Relaxed structures: P63/mmc NiSb(10-11) on Fm-3m SrS(100)

3 cells of NiSb(10-11) on 4 of SrS(100), with [01-1-1] along [011]; the film is strained by +2.6% and −1.6% in the plane and −0.2% along its normal. The learned potential PET-MAD placed the film on the substrate, for up to three pairs of terminations. DFT then relaxed up to 6 Å on each side of the interface, with the rest of the substrate held and the rest of the film rigid, and the same atoms of each slab alone.

The interface (30 Ni, 24 S, 30 Sb and 24 Sr atoms), relaxed in r2SCAN+rVV10:
108
Lattice="8.5205 0 0 0 8.5205 0 0 0 43.2" pbc="T T F"
S 0.004 0.003 6.675
S 4.264 0.003 6.675
Sr 2.134 2.133 6.721
Sr 6.394 2.133 6.721
S 0.004 4.264 6.675
S 4.264 4.264 6.675
Sr 2.134 6.393 6.721
Sr 6.394 6.393 6.721
Sr 0.005 0.004 9.663
Sr 4.265 0.004 9.663
S 2.133 2.134 9.678
S 6.393 2.134 9.678
Sr 0.005 4.264 9.663
Sr 4.265 4.264 9.663
S 2.133 6.395 9.678
S 6.393 6.395 9.678
S 0 0 12.685
S 4.26 0 12.685
Sr 2.13 2.13 12.685
Sr 6.39 2.13 12.685
S 0 4.26 12.685
S 4.26 4.26 12.685
Sr 2.13 6.39 12.685
Sr 6.39 6.39 12.685
Sr 0 0 15.697
Sr 4.26 0 15.697
S 2.13 2.13 15.697
S 6.39 2.13 15.697
Sr 0 4.26 15.697
Sr 4.26 4.26 15.697
S 2.13 6.39 15.697
S 6.39 6.39 15.697
S 4.262 0.001 18.687
S 8.48 0.029 18.724
Sr 2.12 2.142 18.657
Sr 6.353 2.158 18.717
S 4.234 4.303 18.724
S 8.509 4.274 18.686
Sr 2.104 6.43 18.718
Sr 6.386 6.396 18.657
S 2.111 2.153 21.517
S 6.419 6.367 21.57
Sr 4.224 0.042 21.657
Sr 0.055 4.21 21.655
Sr 8.482 0.103 21.786
S 6.26 2.192 21.773
Sr 4.161 4.304 21.786
S 2.075 6.527 21.775
Ni 6.977 5.815 23.542
Ni 5.238 2.127 23.831
Ni 2.146 7.556 23.831
Sb 1.048 3.228 24.861
Sb 6.652 0.458 25.017
Sb 3.819 6.145 25.015
Sb 3.28 0.995 25.051
Ni 0.711 0.667 25.249
Ni 3.609 3.565 25.249
Sb 6.182 3.969 25.191
Sb 0.305 6.613 25.189
Ni 6.283 6.513 25.541
Ni 7.704 2.327 26.483
Ni 1.95 5.095 26.483
Ni 4.776 8.021 26.636
Sb 0.723 0.707 27.767
Sb 3.571 3.555 27.767
Ni 3.295 0.983 27.891
Ni 6.172 3.817 27.915
Sb 6.398 6.401 27.925
Ni 0.46 6.626 27.915
Sb 5.926 1.247 28.122
Sb 0.242 4.035 28.1
Sb 3.03 6.872 28.122
Ni 1.821 2.456 29.368
Ni 4.662 5.296 29.368
Ni 7.502 8.136 29.368
Sb 3.439 0.838 30.557
Sb 6.279 3.678 30.557
Sb 0.599 6.518 30.557
Ni 6.024 1.093 30.776
Ni 0.344 3.933 30.776
Ni 3.184 6.773 30.776
Sb 0.089 1.347 30.994
Sb 2.929 4.188 30.994
Sb 5.769 7.028 30.994
Ni 4.552 2.567 32.158
Ni 7.392 5.407 32.158
Ni 1.712 8.248 32.158
Sb 6.157 0.961 33.413
Sb 0.476 3.802 33.413
Sb 3.317 6.642 33.413
Ni 0.242 1.197 33.587
Ni 3.082 4.037 33.587
Ni 5.922 6.878 33.587
Sb 2.814 1.467 33.752
Sb 5.654 4.307 33.752
Sb 8.494 7.147 33.752
Ni 7.289 2.671 34.987
Ni 1.609 5.511 34.987
Ni 4.449 8.351 34.987
Sb 0.407 1.033 36.216
Ni 2.911 1.369 36.196
Sb 3.248 3.873 36.216
Ni 5.751 4.209 36.196
Sb 6.088 6.713 36.216
Ni 0.071 7.049 36.196
Sb 5.459 1.662 36.626
Sb 8.299 4.502 36.626
Sb 2.619 7.342 36.626

The strained slab of P63/mmc NiSb(10-11) alone (30 Ni and 30 Sb atoms), relaxed in r2SCAN+rVV10:
60
Lattice="8.5205 0 0 0 8.5205 0 0 0 25.6" pbc="T T F"
Ni 4.976 2.146 6.534
Ni 7.816 4.986 6.534
Ni 2.135 7.826 6.534
Sb 6.606 0.517 7.272
Sb 0.926 3.357 7.272
Sb 3.766 6.197 7.272
Ni 0.593 0.849 7.728
Sb 3.151 1.13 7.746
Ni 3.433 3.689 7.728
Sb 5.991 3.97 7.746
Ni 6.273 6.529 7.728
Sb 0.311 6.811 7.746
Ni 7.627 2.338 8.993
Ni 1.947 5.178 8.994
Ni 4.787 8.018 8.994
Sb 0.706 0.74 10.228
Sb 3.546 3.58 10.228
Sb 6.386 6.42 10.228
Ni 3.299 0.987 10.367
Ni 6.139 3.827 10.367
Ni 0.459 6.667 10.367
Sb 5.901 1.225 10.551
Sb 0.22 4.065 10.551
Sb 3.061 6.905 10.551
Ni 1.819 2.469 11.797
Ni 4.659 5.309 11.797
Ni 7.499 8.149 11.797
Sb 3.436 0.851 12.986
Sb 6.276 3.691 12.986
Sb 0.596 6.531 12.986
Ni 6.022 1.106 13.205
Ni 0.341 3.946 13.205
Ni 3.181 6.786 13.205
Sb 0.086 1.36 13.423
Sb 2.926 4.2 13.423
Sb 5.767 7.04 13.423
Ni 4.549 2.58 14.587
Ni 7.389 5.42 14.587
Ni 1.709 8.26 14.587
Sb 6.154 0.974 15.842
Sb 0.473 3.814 15.842
Sb 3.314 6.655 15.842
Ni 0.239 1.21 16.016
Ni 3.079 4.05 16.016
Ni 5.92 6.89 16.016
Sb 2.811 1.479 16.181
Sb 5.651 4.319 16.181
Sb 8.491 7.16 16.181
Ni 7.286 2.683 17.416
Ni 1.606 5.523 17.416
Ni 4.446 8.364 17.416
Sb 0.404 1.046 18.645
Ni 2.908 1.381 18.625
Sb 3.245 3.886 18.645
Ni 5.748 4.222 18.625
Sb 6.085 6.726 18.645
Ni 0.068 7.062 18.625
Sb 5.456 1.675 19.055
Sb 8.296 4.515 19.055
Sb 2.616 7.355 19.055

The interface (30 Ni, 24 S, 30 Sb and 24 Sr atoms), relaxed in r2SCAN+rVV10:
108
Lattice="8.5205 0 0 0 8.5205 0 0 0 44.8" pbc="T T F"
S 0.004 0.003 7.187
S 4.264 0.003 7.187
Sr 2.134 2.133 7.233
Sr 6.394 2.133 7.233
S 0.004 4.264 7.187
S 4.264 4.264 7.187
Sr 2.134 6.393 7.233
Sr 6.394 6.393 7.233
Sr 0.005 0.004 10.175
Sr 4.265 0.004 10.175
S 2.133 2.134 10.191
S 6.393 2.134 10.191
Sr 0.005 4.264 10.175
Sr 4.265 4.264 10.175
S 2.133 6.395 10.191
S 6.393 6.395 10.191
S 0 0 13.197
S 4.26 0 13.197
Sr 2.13 2.13 13.197
Sr 6.39 2.13 13.197
S 0 4.26 13.197
S 4.26 4.26 13.197
Sr 2.13 6.39 13.197
Sr 6.39 6.39 13.197
Sr 0 0 16.21
Sr 4.26 0 16.21
S 2.13 2.13 16.21
S 6.39 2.13 16.21
Sr 0 4.26 16.21
Sr 4.26 4.26 16.21
S 2.13 6.39 16.21
S 6.39 6.39 16.21
S 0.016 0.01 19.237
S 4.253 0.014 19.213
Sr 2.13 2.142 19.237
Sr 6.401 2.131 19.205
S 0.008 4.267 19.22
S 4.262 4.265 19.19
Sr 2.134 6.396 19.214
Sr 6.396 6.405 19.206
S 6.394 2.136 22.142
Sr 4.31 4.26 22.148
S 6.375 6.393 22.148
Sr 4.261 0.035 22.2
Sr 8.501 4.28 22.218
S 2.146 6.398 22.189
S 2.166 2.192 22.293
Sr 8.514 8.518 22.265
Sb 0.117 2.37 25.169
Sb 3.013 5.281 25.18
Sb 5.915 8.104 25.174
Ni 2.748 2.669 25.363
Sb 2.4 0.137 25.522
Sb 5.296 2.982 25.519
Ni 5.589 5.507 25.514
Sb 8.116 5.876 25.507
Ni 8.431 8.376 25.602
Ni 1.218 4.218 26.707
Ni 4.038 7.062 26.736
Ni 6.862 1.399 26.803
Sb 2.825 2.606 27.894
Sb 5.649 5.459 27.984
Ni 8.227 5.728 28.136
Sb 8.481 8.309 28.053
Ni 2.537 0.038 28.15
Ni 5.383 2.893 28.168
Sb 5.145 0.268 28.332
Sb 8.006 3.127 28.326
Sb 2.308 5.949 28.327
Ni 1.086 1.546 29.594
Ni 3.895 4.357 29.593
Ni 6.736 7.193 29.609
Sb 5.523 2.748 30.76
Sb 8.363 5.588 30.76
Sb 2.683 8.428 30.76
Ni 5.268 0.162 30.979
Ni 8.108 3.002 30.979
Ni 2.428 5.843 30.979
Sb 7.854 0.417 31.197
Sb 2.173 3.257 31.197
Sb 5.013 6.097 31.197
Ni 3.791 1.64 32.388
Ni 6.631 4.48 32.388
Ni 0.95 7.321 32.388
Sb 5.402 0.029 33.595
Sb 8.242 2.869 33.595
Sb 2.562 5.709 33.595
Ni 7.993 0.279 33.794
Ni 2.313 3.12 33.794
Ni 5.153 5.96 33.794
Sb 2.062 0.529 33.95
Sb 4.902 3.37 33.95
Sb 7.743 6.21 33.95
Ni 6.514 1.756 35.171
Ni 0.834 4.596 35.171
Ni 3.674 7.436 35.171
Sb 8.151 0.122 36.398
Sb 2.471 2.962 36.398
Sb 5.311 5.802 36.398
Ni 2.193 0.401 36.465
Ni 5.034 3.241 36.465
Ni 7.874 6.081 36.465
Sb 4.701 0.734 36.881
Sb 7.541 3.574 36.881
Sb 1.861 6.414 36.881
Ni 0.641 1.951 37.64
Ni 3.481 4.791 37.64
Ni 6.322 7.632 37.64

The strained slab of P63/mmc NiSb(10-11) alone (30 Ni and 30 Sb atoms), relaxed in r2SCAN+rVV10:
60
Lattice="8.5205 0 0 0 8.5205 0 0 0 25.6" pbc="T T F"
Sb 0.243 2.375 6.526
Sb 3.083 5.215 6.526
Sb 5.924 8.055 6.526
Sb 2.465 0.152 6.921
Sb 5.305 2.992 6.921
Sb 8.146 5.832 6.921
Ni 2.793 2.664 6.974
Ni 5.633 5.504 6.974
Ni 8.473 8.344 6.974
Ni 6.917 1.383 8.144
Ni 1.236 4.223 8.143
Ni 4.077 7.063 8.143
Sb 2.847 2.614 9.421
Sb 5.687 5.454 9.421
Sb 0.007 8.294 9.421
Ni 2.589 0.031 9.565
Ni 5.429 2.871 9.565
Ni 8.27 5.711 9.565
Sb 5.201 0.259 9.72
Sb 8.041 3.099 9.72
Sb 2.361 5.939 9.72
Ni 1.108 1.513 11.019
Ni 3.948 4.353 11.019
Ni 6.788 7.193 11.019
Sb 5.566 2.736 12.178
Sb 8.406 5.576 12.178
Sb 2.726 8.416 12.178
Ni 5.312 0.15 12.397
Ni 8.152 2.99 12.397
Ni 2.471 5.831 12.397
Sb 7.897 0.405 12.615
Sb 2.217 3.245 12.615
Sb 5.057 6.085 12.615
Ni 3.834 1.628 13.806
Ni 6.674 4.468 13.806
Ni 0.994 7.309 13.806
Sb 5.446 0.017 15.013
Sb 8.286 2.857 15.013
Sb 2.606 5.697 15.013
Ni 8.037 0.268 15.212
Ni 2.356 3.108 15.212
Ni 5.197 5.948 15.212
Sb 2.106 0.517 15.368
Sb 4.946 3.358 15.368
Sb 7.786 6.198 15.368
Ni 6.557 1.744 16.589
Ni 0.877 4.584 16.589
Ni 3.717 7.424 16.589
Sb 8.195 0.11 17.816
Sb 2.514 2.95 17.816
Sb 5.354 5.79 17.816
Ni 2.237 0.389 17.883
Ni 5.077 3.229 17.883
Ni 7.917 6.069 17.883
Sb 4.745 0.722 18.299
Sb 7.585 3.562 18.299
Sb 1.904 6.402 18.299
Ni 0.685 1.939 19.058
Ni 3.525 4.78 19.058
Ni 6.365 7.62 19.058
